Relaxed structures from a DFT study of C on N's site next to Ti on Al's site in AlN (P63mc)

They can include metastable forms and reference structures, such as a clean host or a free molecule. Learned potentials proposed many of the starting structures, and made any amorphous part.

A periodic cell (Al149CN149Ti, charge +1, net moment 1 μB), relaxed in DD-r2SCAN (23.6% exact exchange):
300
Lattice="15.468 0 0 -7.734 13.3956 0 0 0 14.8518" pbc="T T T"
N 0 1.785 1.89
N 3.092 1.774 1.886
N 6.188 1.774 1.886
N 9.28 1.785 1.89
N 12.374 1.786 1.89
N 4.64 4.436 1.894
N -1.548 4.466 1.89
N 1.545 4.465 1.893
N 7.734 4.465 1.893
N 10.828 4.466 1.89
N -3.094 7.147 1.886
N -0.012 7.149 1.886
N 9.291 7.149 1.886
N 3.067 7.159 1.894
N 6.212 7.159 1.895
N -4.639 9.825 1.889
N -1.55 9.825 1.889
N 1.536 9.831 1.886
N 4.64 9.825 1.893
N 7.743 9.831 1.886
N -6.185 12.501 1.886
N -3.094 12.5 1.889
N -0.003 12.501 1.886
N 3.092 12.503 1.89
N 6.188 12.503 1.89
Al 1.541 0.884 2.473
Al 4.64 0.883 2.475
Al 7.739 0.884 2.473
Al 10.828 0.894 2.475
Al 13.919 0.894 2.475
Al 3.06 3.536 2.482
Al 6.219 3.536 2.482
Al -0.011 3.566 2.476
Al 9.29 3.566 2.476
Al 12.374 3.571 2.475
Al 1.499 6.241 2.482
Al 7.781 6.241 2.482
Al -1.558 6.251 2.473
Ti 4.64 6.251 2.488
Al 10.837 6.251 2.473
Al -3.094 8.932 2.474
Al -0.009 8.936 2.475
Al 9.289 8.936 2.475
Al 3.078 8.977 2.482
Al 6.201 8.977 2.482
Al -4.64 11.609 2.474
Al -1.549 11.609 2.474
Al 1.541 11.619 2.473
Al 4.64 11.621 2.476
Al 7.738 11.619 2.473
N 1.539 0.885 4.364
N 4.64 0.887 4.367
N 7.74 0.885 4.364
N 10.828 0.894 4.365
N 13.919 0.894 4.365
N 3.072 3.534 4.363
N 6.207 3.534 4.363
N -0.003 3.571 4.366
N 9.283 3.571 4.366
N 12.374 3.571 4.365
N -1.558 6.249 4.364
N 10.838 6.249 4.364
N 1.503 6.252 4.363
N 7.776 6.252 4.363
N -3.094 8.93 4.366
N -0.006 8.934 4.367
N 9.286 8.934 4.367
N 3.071 8.967 4.363
N 6.209 8.967 4.363
N -4.641 11.61 4.366
N -1.547 11.61 4.366
N 1.542 11.62 4.364
N 4.64 11.613 4.366
N 7.737 11.62 4.364
C 4.64 6.251 4.454
Al -0.004 1.784 4.952
Al 3.082 1.755 4.957
Al 6.198 1.755 4.957
Al 9.283 1.784 4.952
Al 12.374 1.786 4.951
Al 4.64 4.339 4.96
Al -1.551 4.464 4.952
Al 1.538 4.461 4.956
Al 7.741 4.461 4.956
Al 10.831 4.464 4.952
Al -3.094 7.146 4.953
Al -0.033 7.15 4.957
Al 2.984 7.207 4.96
Al 6.296 7.207 4.96
Al 9.312 7.15 4.957
Al -4.636 9.827 4.953
Al -1.553 9.827 4.953
Al 1.525 9.849 4.957
Al 4.64 9.833 4.956
Al 7.754 9.849 4.957
Al -6.186 12.502 4.953
Al -3.094 12.496 4.953
Al -0.002 12.502 4.953
Al 3.092 12.507 4.952
Al 6.187 12.507 4.952
N 0 1.786 6.842
N 3.092 1.782 6.845
N 6.187 1.782 6.845
N 9.28 1.786 6.842
N 12.374 1.786 6.841
N -1.548 4.466 6.842
N 1.547 4.466 6.843
N 4.64 4.456 6.839
N 7.733 4.466 6.843
N 10.827 4.466 6.842
N -3.094 7.145 6.843
N -0.004 7.146 6.845
N 3.084 7.149 6.839
N 6.195 7.149 6.839
N 9.284 7.146 6.845
N -4.64 9.824 6.843
N -1.548 9.824 6.843
N 1.543 9.826 6.845
N 4.64 9.823 6.843
N 7.736 9.826 6.845
N -6.187 12.502 6.843
N -3.094 12.502 6.843
N -0.001 12.502 6.843
N 3.092 12.502 6.842
N 6.187 12.502 6.842
Al 1.543 0.89 7.431
Al 4.64 0.889 7.431
Al 7.736 0.89 7.431
Al 10.828 0.894 7.427
Al 13.92 0.894 7.427
Al -0.004 3.57 7.428
Al 3.084 3.565 7.434
Al 6.195 3.565 7.434
Al 9.284 3.57 7.428
Al 12.374 3.571 7.427
Al 1.536 6.247 7.434
Al 7.744 6.247 7.434
Al -1.551 6.25 7.431
Al 4.64 6.251 7.413
Al 10.831 6.25 7.431
Al -3.094 8.931 7.429
Al -0.004 8.933 7.431
Al 3.091 8.942 7.434
Al 6.188 8.942 7.434
Al 9.284 8.933 7.431
Al -4.641 11.609 7.429
Al -1.548 11.609 7.429
Al 1.545 11.614 7.431
Al 4.64 11.614 7.428
Al 7.734 11.614 7.431
N 1.546 0.893 9.32
N 4.64 0.893 9.32
N 7.734 0.893 9.32
N 10.827 0.893 9.317
N 13.92 0.893 9.317
N 0 3.573 9.318
N 3.094 3.573 9.321
N 6.186 3.573 9.321
N 9.28 3.573 9.318
N 12.374 3.572 9.317
N -1.547 6.251 9.32
N 1.547 6.252 9.322
N 4.64 6.251 9.309
N 7.732 6.252 9.322
N 10.827 6.251 9.32
N -3.094 8.93 9.318
N -0.001 8.931 9.32
N 3.093 8.929 9.322
N 6.186 8.929 9.322
N 9.28 8.931 9.32
N -4.641 11.61 9.318
N -1.547 11.61 9.318
N 1.546 11.61 9.32
N 4.64 11.609 9.318
N 7.733 11.61 9.32
Al -0.002 1.786 9.902
Al 3.093 1.783 9.904
Al 6.187 1.783 9.904
Al 9.281 1.786 9.902
Al 12.374 1.786 9.901
Al -1.549 4.464 9.902
Al 1.544 4.464 9.904
Al 4.64 4.466 9.904
Al 7.736 4.464 9.904
Al 10.828 4.464 9.902
Al -3.094 7.145 9.903
Al -0.003 7.146 9.904
Al 3.094 7.144 9.904
Al 6.186 7.144 9.904
Al 9.283 7.146 9.904
Al -4.64 9.824 9.902
Al -1.549 9.824 9.902
Al 1.544 9.825 9.904
Al 4.64 9.826 9.904
Al 7.736 9.825 9.904
Al -6.187 12.502 9.903
Al -3.094 12.501 9.902
Al -0.001 12.502 9.903
Al 3.093 12.504 9.902
Al 6.186 12.504 9.902
N -0.001 1.786 11.793
N 3.093 1.786 11.794
N 6.187 1.786 11.794
N 9.281 1.786 11.793
N 12.374 1.786 11.792
N -1.548 4.465 11.793
N 1.546 4.465 11.796
N 4.64 4.468 11.802
N 7.734 4.465 11.796
N 10.827 4.465 11.793
N -3.094 7.145 11.793
N -0.001 7.144 11.794
N 3.095 7.143 11.802
N 6.185 7.143 11.802
N 9.28 7.144 11.794
N -4.641 9.824 11.792
N -1.548 9.824 11.792
N 1.546 9.824 11.794
N 4.64 9.824 11.796
N 7.733 9.824 11.794
N -6.188 12.503 11.793
N -3.094 12.502 11.792
N -0.001 12.503 11.793
N 3.093 12.503 11.793
N 6.186 12.503 11.793
Al 1.544 0.892 12.374
Al 4.64 0.89 12.374
Al 7.735 0.892 12.374
Al 10.828 0.894 12.375
Al 13.92 0.894 12.375
Al -0.004 3.57 12.376
Al 3.089 3.569 12.374
Al 6.19 3.569 12.374
Al 9.283 3.57 12.376
Al 12.374 3.571 12.375
Al 1.541 6.25 12.374
Al 7.738 6.25 12.374
Al -1.55 6.25 12.374
Al 4.64 6.251 12.379
Al 10.829 6.25 12.374
Al -3.094 8.931 12.375
Al -0.003 8.932 12.374
Al 3.092 8.936 12.374
Al 6.188 8.936 12.374
Al 9.282 8.932 12.374
Al -4.641 11.609 12.375
Al -1.548 11.609 12.375
Al 1.546 11.612 12.374
Al 4.64 11.613 12.376
Al 7.733 11.612 12.374
N 1.544 0.893 14.265
N 4.64 0.892 14.266
N 7.735 0.893 14.265
N 10.827 0.893 14.267
N 13.92 0.893 14.267
N -0.001 3.572 14.269
N 3.091 3.57 14.271
N 6.189 3.57 14.271
N 9.281 3.572 14.269
N 12.374 3.572 14.267
N -1.549 6.25 14.265
N 1.543 6.251 14.271
N 4.64 6.251 14.296
N 7.736 6.251 14.271
N 10.828 6.25 14.266
N -3.094 8.931 14.266
N -0.002 8.931 14.266
N 3.092 8.933 14.271
N 6.187 8.933 14.271
N 9.281 8.931 14.266
N -4.641 11.61 14.266
N -1.548 11.61 14.266
N 1.547 11.611 14.265
N 4.64 11.61 14.269
N 7.733 11.611 14.266
Al -0.002 1.784 14.849
Al 3.091 1.777 14.846
Al 6.188 1.777 14.846
Al 9.282 1.784 14.849
Al 4.64 4.449 14.822
Al -1.55 4.465 14.849
Al 1.54 4.462 14.848
Al 7.739 4.462 14.848
Al 10.829 4.465 14.849
Al -3.094 7.146 14.847
Al -0.01 7.148 14.846
Al 9.289 7.148 14.846
Al 3.078 7.153 14.822
Al 6.201 7.153 14.822
Al -4.639 9.825 14.849
Al -1.55 9.825 14.849
Al 1.539 9.83 14.846
Al 4.64 9.83 14.849
Al 7.741 9.83 14.846
Al -6.187 12.502 14.847
Al -3.094 12.5 14.849
Al -0.002 12.502 14.847
Al 3.092 12.505 14.849
Al 6.187 12.505 14.849
Al 12.374 1.786 14.85

A periodic cell (Al149CN149Ti), relaxed in DD-r2SCAN (23.6% exact exchange):
300
Lattice="15.468 0 0 -7.734 13.3956 0 0 0 14.8518" pbc="T T T"
Al -0.002 1.785 -0.001
Al 9.28 1.785 -0.001
Al 12.373 1.786 0
Al -1.549 4.465 0
Al 10.827 4.465 -0.001
Al -4.641 9.824 -0.001
Al -1.549 9.824 -0.001
Al -3.095 12.502 -0.001
Al 3.092 12.504 -0.001
Al 6.186 12.504 -0.001
N -0.001 1.786 1.891
N 3.087 1.772 1.887
N 6.191 1.772 1.887
N 9.28 1.786 1.891
N 12.373 1.786 1.891
N 4.639 4.393 1.861
N -1.549 4.466 1.891
N 1.547 4.466 1.891
N 7.731 4.466 1.891
N 10.827 4.466 1.891
N -3.095 7.146 1.888
N -0.016 7.148 1.887
N 9.295 7.148 1.887
N 3.029 7.181 1.861
N 6.248 7.181 1.861
N -4.639 9.825 1.889
N -1.551 9.825 1.889
N 1.535 9.835 1.887
N 4.639 9.822 1.891
N 7.743 9.835 1.887
N -6.187 12.502 1.888
N -3.095 12.5 1.889
N -0.003 12.502 1.888
N 3.092 12.503 1.891
N 6.186 12.503 1.891
Ti 4.639 6.252 2.425
Al 1.542 0.887 2.477
Al 4.639 0.887 2.476
Al 7.736 0.887 2.477
Al 10.827 0.894 2.476
Al 13.919 0.894 2.476
Al 3.074 3.544 2.488
Al 6.204 3.544 2.488
Al -0.005 3.57 2.478
Al 9.283 3.57 2.478
Al 12.373 3.571 2.476
Al -1.556 6.252 2.477
Al 1.512 6.25 2.488
Al 7.766 6.25 2.488
Al 10.834 6.252 2.477
Al -3.095 8.931 2.475
Al -0.007 8.934 2.476
Al 9.285 8.934 2.476
Al 3.076 8.961 2.488
Al 6.202 8.961 2.488
Al -4.641 11.61 2.475
Al -1.549 11.609 2.475
Al 1.541 11.616 2.477
Al 4.639 11.614 2.477
Al 7.737 11.616 2.477
C 4.639 6.251 4.308
N 1.541 0.886 4.367
N 4.639 0.886 4.367
N 7.737 0.886 4.367
N 10.827 0.894 4.367
N 13.919 0.894 4.367
N 3.077 3.54 4.369
N 6.201 3.54 4.369
N -0.003 3.571 4.367
N 9.281 3.571 4.367
N 12.373 3.572 4.367
N -1.557 6.251 4.367
N 1.509 6.254 4.369
N 7.769 6.254 4.369
N 10.835 6.251 4.367
N -3.095 8.931 4.367
N -0.008 8.934 4.367
N 9.286 8.934 4.367
N 3.072 8.96 4.369
N 6.206 8.96 4.369
N -4.641 11.61 4.367
N -1.549 11.61 4.367
N 1.541 11.617 4.367
N 4.639 11.612 4.367
N 7.737 11.617 4.367
Al 4.639 4.43 4.948
Al 3.061 7.162 4.948
Al 6.217 7.162 4.947
Al -0.001 1.786 4.951
Al 3.087 1.769 4.958
Al 6.191 1.769 4.958
Al 9.28 1.785 4.951
Al 12.373 1.786 4.951
Al -1.549 4.466 4.951
Al 1.547 4.466 4.953
Al 7.731 4.466 4.953
Al 10.827 4.466 4.951
Al -3.095 7.146 4.954
Al -0.018 7.149 4.958
Al 9.297 7.149 4.958
Al -4.638 9.826 4.952
Al -1.552 9.826 4.952
Al 1.533 9.836 4.957
Al 4.639 9.822 4.953
Al 7.745 9.836 4.957
Al -6.187 12.502 4.954
Al -3.095 12.499 4.952
Al -0.003 12.502 4.954
Al 3.092 12.503 4.951
Al 6.186 12.504 4.951
N -0.002 1.786 6.842
N 3.091 1.779 6.847
N 6.187 1.779 6.847
N 9.28 1.786 6.842
N 12.373 1.786 6.842
N 4.639 4.446 6.849
N -1.549 4.466 6.842
N 1.545 4.465 6.844
N 7.733 4.465 6.844
N 10.827 4.466 6.842
N -3.095 7.146 6.844
N -0.008 7.147 6.847
N 9.287 7.147 6.847
N 3.076 7.154 6.849
N 6.202 7.154 6.849
N -4.64 9.825 6.843
N -1.55 9.825 6.843
N 1.54 9.829 6.847
N 4.639 9.824 6.844
N 7.738 9.829 6.847
N -6.188 12.502 6.845
N -3.095 12.501 6.843
N -0.002 12.502 6.845
N 3.092 12.503 6.842
N 6.186 12.503 6.842
Al 1.544 0.892 7.429
Al 4.639 0.89 7.429
Al 7.734 0.891 7.429
Al 10.827 0.894 7.426
Al 13.92 0.894 7.426
Al -0.002 3.572 7.425
Al 3.091 3.568 7.428
Al 6.187 3.568 7.428
Al 9.28 3.572 7.425
Al 12.373 3.572 7.426
Al -1.551 6.251 7.429
Al 1.541 6.253 7.428
Al 4.639 6.251 7.388
Al 7.737 6.253 7.428
Al 10.829 6.251 7.429
Al -3.095 8.931 7.428
Al -0.004 8.932 7.429
Al 3.089 8.933 7.428
Al 6.189 8.934 7.428
Al 9.282 8.932 7.429
Al -4.641 11.61 7.428
Al -1.549 11.61 7.428
Al 1.545 11.612 7.429
Al 4.639 11.61 7.425
Al 7.733 11.612 7.429
N 1.544 0.892 9.319
N 4.639 0.891 9.319
N 7.734 0.892 9.319
N 10.827 0.894 9.317
N 13.919 0.894 9.317
N -0.003 3.571 9.316
N 3.09 3.57 9.32
N 6.188 3.57 9.32
N 9.281 3.571 9.316
N 12.373 3.572 9.317
N -1.55 6.25 9.319
N 1.542 6.251 9.32
N 4.639 6.251 9.301
N 7.736 6.251 9.32
N 10.828 6.25 9.319
N -3.095 8.931 9.319
N -0.003 8.931 9.319
N 3.091 8.933 9.32
N 6.187 8.933 9.32
N 9.281 8.932 9.319
N -4.642 11.61 9.319
N -1.548 11.61 9.319
N 1.545 11.612 9.319
N 4.639 11.612 9.316
N 7.733 11.612 9.319
Al -0.002 1.786 9.901
Al 3.092 1.784 9.9
Al 6.186 1.784 9.9
Al 9.28 1.786 9.901
Al 12.373 1.786 9.901
Al -1.549 4.465 9.901
Al 1.543 4.464 9.898
Al 4.639 4.468 9.892
Al 7.735 4.464 9.898
Al 10.827 4.464 9.901
Al -3.095 7.145 9.902
Al -0.003 7.145 9.9
Al 3.095 7.143 9.892
Al 6.183 7.143 9.892
Al 9.281 7.145 9.9
Al -4.641 9.824 9.902
Al -1.549 9.824 9.902
Al 1.544 9.825 9.9
Al 4.639 9.826 9.898
Al 7.734 9.825 9.9
Al -6.188 12.503 9.902
Al -3.095 12.502 9.902
Al -0.002 12.503 9.902
Al 3.093 12.504 9.901
Al 6.185 12.504 9.901
N -0.002 1.786 11.792
N 3.092 1.784 11.79
N 6.186 1.784 11.79
N 9.28 1.786 11.792
N 12.373 1.786 11.792
N -1.549 4.465 11.792
N 1.543 4.464 11.789
N 4.639 4.467 11.792
N 7.735 4.464 11.789
N 10.827 4.465 11.792
N -3.095 7.145 11.792
N -0.004 7.146 11.79
N 3.093 7.144 11.792
N 6.185 7.144 11.792
N 9.282 7.146 11.79
N -4.641 9.824 11.793
N -1.549 9.824 11.793
N 1.543 9.825 11.79
N 4.639 9.827 11.789
N 7.735 9.825 11.79
N -6.188 12.503 11.792
N -3.095 12.502 11.793
N -0.002 12.502 11.792
N 3.092 12.504 11.792
N 6.186 12.504 11.792
Al 1.544 0.892 12.375
Al 4.639 0.892 12.374
Al 7.734 0.892 12.374
Al 10.827 0.893 12.376
Al 13.92 0.894 12.376
Al -0.003 3.571 12.376
Al 3.088 3.569 12.366
Al 6.19 3.569 12.366
Al 9.281 3.571 12.376
Al 12.373 3.572 12.376
Al 1.541 6.249 12.366
Al 7.737 6.25 12.366
Al -1.549 6.251 12.374
Al 4.639 6.251 12.373
Al 10.828 6.251 12.374
Al -3.095 8.931 12.376
Al -0.003 8.931 12.374
Al 3.092 8.935 12.366
Al 6.186 8.936 12.366
Al 9.281 8.931 12.374
Al -4.642 11.61 12.376
Al -1.548 11.61 12.376
Al 1.545 11.611 12.374
Al 4.639 11.612 12.376
Al 7.733 11.611 12.374
N 1.543 0.892 14.265
N 4.639 0.893 14.266
N 7.735 0.892 14.265
N 10.827 0.893 14.268
N 13.919 0.894 14.268
N -0.002 3.572 14.268
N 3.086 3.567 14.257
N 6.192 3.567 14.257
N 9.28 3.572 14.268
N 12.373 3.572 14.268
N 1.538 6.248 14.257
N 7.74 6.248 14.257
N -1.55 6.25 14.265
N 4.639 6.251 14.285
N 10.828 6.25 14.265
N -3.095 8.931 14.267
N -0.002 8.931 14.266
N 3.091 8.939 14.257
N 6.187 8.939 14.257
N 9.28 8.931 14.265
N -4.642 11.61 14.267
N -1.548 11.61 14.267
N 1.545 11.612 14.265
N 4.639 11.611 14.268
N 7.733 11.612 14.265
Al 3.09 1.781 14.848
Al 6.188 1.781 14.848
Al 4.639 4.443 14.818
Al 1.544 4.464 14.849
Al 7.734 4.464 14.849
Al -3.095 7.145 14.85
Al -0.007 7.145 14.848
Al 9.285 7.145 14.848
Al 3.072 7.156 14.818
Al 6.205 7.156 14.818
Al 1.542 9.828 14.848
Al 4.639 9.826 14.848
Al 7.736 9.828 14.848
Al -6.188 12.503 14.85
Al -0.002 12.503 14.85

A periodic cell (Al149CN149Ti, charge -1, net moment 1 μB), relaxed in DD-r2SCAN (23.6% exact exchange):
300
Lattice="15.468 0 0 -7.734 13.3956 0 0 0 14.8518" pbc="T T T"
Al 3.13 1.776 0
Al 6.196 1.788 0.004
Al 9.265 1.791 0.006
Al 12.338 1.804 0.024
Al 1.555 4.503 0
Al 4.638 4.465 0
Al 7.729 4.468 0.003
Al 10.816 4.477 0.004
Al 6.186 7.14 0.003
Al 9.277 7.143 0.003
Al -3.101 7.151 0.002
Al 3.099 7.153 0.004
Al -4.639 9.815 0.002
Al -1.547 9.824 0
Al 1.55 9.827 0
Al 4.636 9.808 0.006
Al 7.738 9.808 0.004
Al 0.003 12.505 0
Al 3.107 12.511 -0.001
Al 6.183 12.463 0.024
N 3.097 1.784 1.894
N 6.184 1.787 1.896
N 9.264 1.789 1.9
N 12.333 1.802 1.93
N -1.556 4.473 1.893
N 1.546 4.471 1.894
N 4.637 4.464 1.893
N 7.727 4.466 1.895
N 10.816 4.473 1.898
N -3.099 7.147 1.895
N -0.002 7.146 1.891
N 3.092 7.143 1.896
N 6.184 7.14 1.895
N 9.276 7.143 1.895
N -4.641 9.818 1.895
N -1.549 9.823 1.892
N 1.545 9.822 1.893
N 4.634 9.809 1.9
N 7.734 9.811 1.898
N -6.186 12.492 1.893
N -3.094 12.501 1.891
N -0.003 12.503 1.893
N 3.09 12.502 1.897
N 6.179 12.46 1.93
N 0.001 1.788 2.002
Al 13.907 0.886 2.436
Al 1.539 0.887 2.479
Al 4.638 0.892 2.477
Al 7.727 0.893 2.48
Al 10.812 0.894 2.485
Al -0.01 3.57 2.479
Al 3.086 3.569 2.474
Al 6.182 3.572 2.477
Al 9.275 3.573 2.478
Al 12.366 3.577 2.483
Al 4.637 6.249 2.477
Al -1.55 6.252 2.474
Al 1.543 6.251 2.477
Al 7.731 6.25 2.478
Al 10.823 6.254 2.479
Al -3.095 8.931 2.477
Al -0.002 8.93 2.474
Al 3.089 8.926 2.48
Al 6.185 8.927 2.478
Al 9.28 8.927 2.479
Al -4.642 11.608 2.474
Al -1.548 11.61 2.474
Al 1.546 11.61 2.473
Al 4.632 11.598 2.485
Al 7.734 11.601 2.483
N 1.559 0.884 4.379
N 4.642 0.892 4.369
N 7.728 0.892 4.371
N 10.813 0.889 4.377
N 13.905 0.885 4.361
N -0.003 3.588 4.379
N 3.091 3.572 4.368
N 6.184 3.572 4.368
N 9.276 3.573 4.37
N 12.37 3.58 4.376
N -1.55 6.257 4.367
N 1.545 6.255 4.369
N 4.638 6.25 4.368
N 7.731 6.251 4.37
N 10.824 6.254 4.37
N -3.094 8.931 4.369
N -0.002 8.931 4.366
N 3.089 8.928 4.371
N 6.185 8.927 4.37
N 9.281 8.927 4.37
N -4.638 11.605 4.367
N -1.548 11.609 4.366
N 1.541 11.607 4.367
N 4.629 11.6 4.377
N 7.738 11.603 4.376
Al -0.008 1.782 4.914
Al 12.371 1.783 4.938
Al 4.637 4.464 4.95
Al -0.003 7.145 4.949
Al -3.095 12.501 4.949
Al 6.182 12.503 4.938
Al 3.092 1.784 4.951
Al 6.185 1.786 4.952
Al 9.275 1.786 4.954
Al -1.549 4.469 4.952
Al 1.543 4.467 4.951
Al 7.731 4.465 4.953
Al 10.824 4.467 4.952
Al -3.096 7.145 4.951
Al 3.091 7.144 4.952
Al 6.185 7.143 4.953
Al 9.278 7.144 4.953
Al -4.641 9.822 4.951
Al -1.548 9.824 4.951
Al 1.544 9.824 4.952
Al 4.637 9.82 4.954
Al 7.733 9.821 4.952
Al -6.185 12.5 4.952
Al -0.002 12.501 4.952
Al 3.088 12.5 4.953
N -0.001 1.787 6.823
N 3.096 1.787 6.842
N 6.187 1.787 6.842
N 9.276 1.788 6.843
N 12.37 1.787 6.835
N -1.549 4.47 6.843
N 1.548 4.468 6.842
N 4.641 4.466 6.84
N 7.731 4.466 6.843
N 10.821 4.468 6.841
N -3.096 7.146 6.841
N -0.001 7.147 6.84
N 3.093 7.145 6.842
N 6.186 7.143 6.843
N 9.278 7.144 6.844
N -4.641 9.822 6.841
N -1.547 9.824 6.842
N 1.545 9.824 6.843
N 4.639 9.82 6.843
N 7.733 9.818 6.841
N -6.185 12.499 6.843
N -3.093 12.501 6.84
N -0.001 12.502 6.843
N 3.089 12.501 6.841
N 6.185 12.5 6.835
Al 1.542 0.895 7.415
Al 4.64 0.892 7.424
Al 7.733 0.893 7.427
Al 10.826 0.893 7.42
Al 13.923 0.895 7.413
Al -0.002 3.568 7.415
Al 3.094 3.573 7.421
Al 6.186 3.572 7.426
Al 9.279 3.573 7.427
Al 12.371 3.572 7.416
Al -1.548 6.253 7.424
Al 1.545 6.253 7.424
Al 4.639 6.251 7.426
Al 7.732 6.251 7.428
Al 10.826 6.251 7.427
Al -3.095 8.931 7.426
Al -0.001 8.931 7.428
Al 3.092 8.931 7.427
Al 6.186 8.93 7.427
Al 9.279 8.93 7.427
Al -4.64 11.609 7.424
Al -1.547 11.61 7.428
Al 1.546 11.61 7.43
Al 4.639 11.61 7.42
Al 7.732 11.608 7.416
N 1.548 0.893 9.309
N 4.645 0.891 9.311
N 7.735 0.893 9.317
N 10.825 0.892 9.307
N 13.926 0.897 9.306
N 0 3.575 9.309
N 3.097 3.575 9.307
N 6.187 3.573 9.316
N 9.279 3.573 9.316
N 12.37 3.577 9.301
N -1.547 6.257 9.312
N 1.547 6.258 9.311
N 4.64 6.252 9.316
N 7.733 6.251 9.318
N 10.826 6.253 9.316
N -3.093 8.932 9.316
N 0 8.933 9.318
N 3.093 8.933 9.317
N 6.186 8.93 9.316
N 9.281 8.93 9.316
N -4.636 11.607 9.312
N -1.545 11.61 9.318
N 1.547 11.611 9.32
N 4.637 11.609 9.307
N 7.735 11.605 9.301
Al 0.003 1.789 9.906
Al 3.098 1.788 9.889
Al 6.189 1.786 9.901
Al 9.284 1.786 9.902
Al 12.373 1.79 9.888
Al -1.553 4.467 9.889
Al 1.55 4.469 9.889
Al 4.64 4.466 9.902
Al 7.734 4.465 9.903
Al 10.828 4.465 9.901
Al -3.095 7.145 9.901
Al -0.001 7.145 9.902
Al 3.094 7.147 9.901
Al 6.186 7.146 9.903
Al 9.28 7.145 9.902
Al -4.641 9.823 9.901
Al -1.547 9.824 9.903
Al 1.548 9.826 9.905
Al 4.641 9.828 9.902
Al 7.733 9.825 9.901
Al -6.189 12.498 9.889
Al -3.094 12.503 9.902
Al 0.002 12.504 9.905
Al 3.098 12.506 9.904
Al 6.189 12.501 9.888
N 0.023 1.8 11.801
N 3.113 1.793 11.771
N 6.193 1.788 11.789
N 9.28 1.789 11.79
N 12.362 1.798 11.759
N -1.56 4.476 11.772
N 1.561 4.48 11.771
N 4.643 4.468 11.792
N 7.733 4.466 11.792
N 10.823 4.469 11.79
N -3.097 7.148 11.79
N 0 7.147 11.792
N 3.097 7.15 11.789
N 6.187 7.144 11.792
N 9.279 7.144 11.791
N -4.64 9.82 11.79
N -1.547 9.824 11.793
N 1.548 9.826 11.794
N 4.641 9.823 11.79
N 7.734 9.819 11.79
N -6.185 12.487 11.772
N -3.092 12.502 11.792
N 0.002 12.504 11.794
N 3.099 12.507 11.796
N 6.191 12.487 11.759
Al 1.576 0.877 12.354
Al 4.647 0.895 12.376
Al 7.738 0.896 12.378
Al 10.836 0.902 12.387
Al 13.91 0.887 12.378
Al 0 3.608 12.355
Al 3.092 3.572 12.371
Al 6.187 3.572 12.377
Al 9.281 3.573 12.378
Al 12.373 3.569 12.381
Al -1.551 6.254 12.378
Al 1.551 6.258 12.376
Al 4.64 6.253 12.377
Al 7.733 6.252 12.377
Al 10.826 6.252 12.377
Al -3.094 8.931 12.378
Al 0.001 8.933 12.379
Al 3.097 8.934 12.378
Al 6.187 8.932 12.378
Al 9.279 8.93 12.377
Al -4.641 11.606 12.378
Al -1.545 11.611 12.379
Al 1.554 11.615 12.382
Al 4.651 11.614 12.387
Al 7.729 11.612 12.38
N 1.696 0.82 14.213
N 0.011 3.739 14.213
N 4.675 0.891 14.265
N 7.729 0.894 14.268
N 10.782 0.903 14.274
C 13.857 0.857 14.29
N 3.094 3.574 14.267
N 6.186 3.574 14.269
N 9.27 3.579 14.271
N 12.348 3.606 14.27
N -1.561 6.28 14.266
N 1.562 6.284 14.265
N 4.641 6.251 14.269
N 7.731 6.251 14.269
N 10.819 6.261 14.269
N -3.093 8.932 14.268
N 0.001 8.937 14.269
N 3.091 8.927 14.268
N 6.187 8.919 14.271
N 9.284 8.92 14.269
N -4.624 11.584 14.266
N -1.542 11.608 14.269
N 1.548 11.611 14.272
N 4.625 11.566 14.274
N 7.749 11.571 14.27
Ti 0.003 1.789 14.758
Al -1.558 4.488 14.848
Al -0.002 7.148 14.848
Al -6.175 12.483 14.848
Al -3.092 12.501 14.848
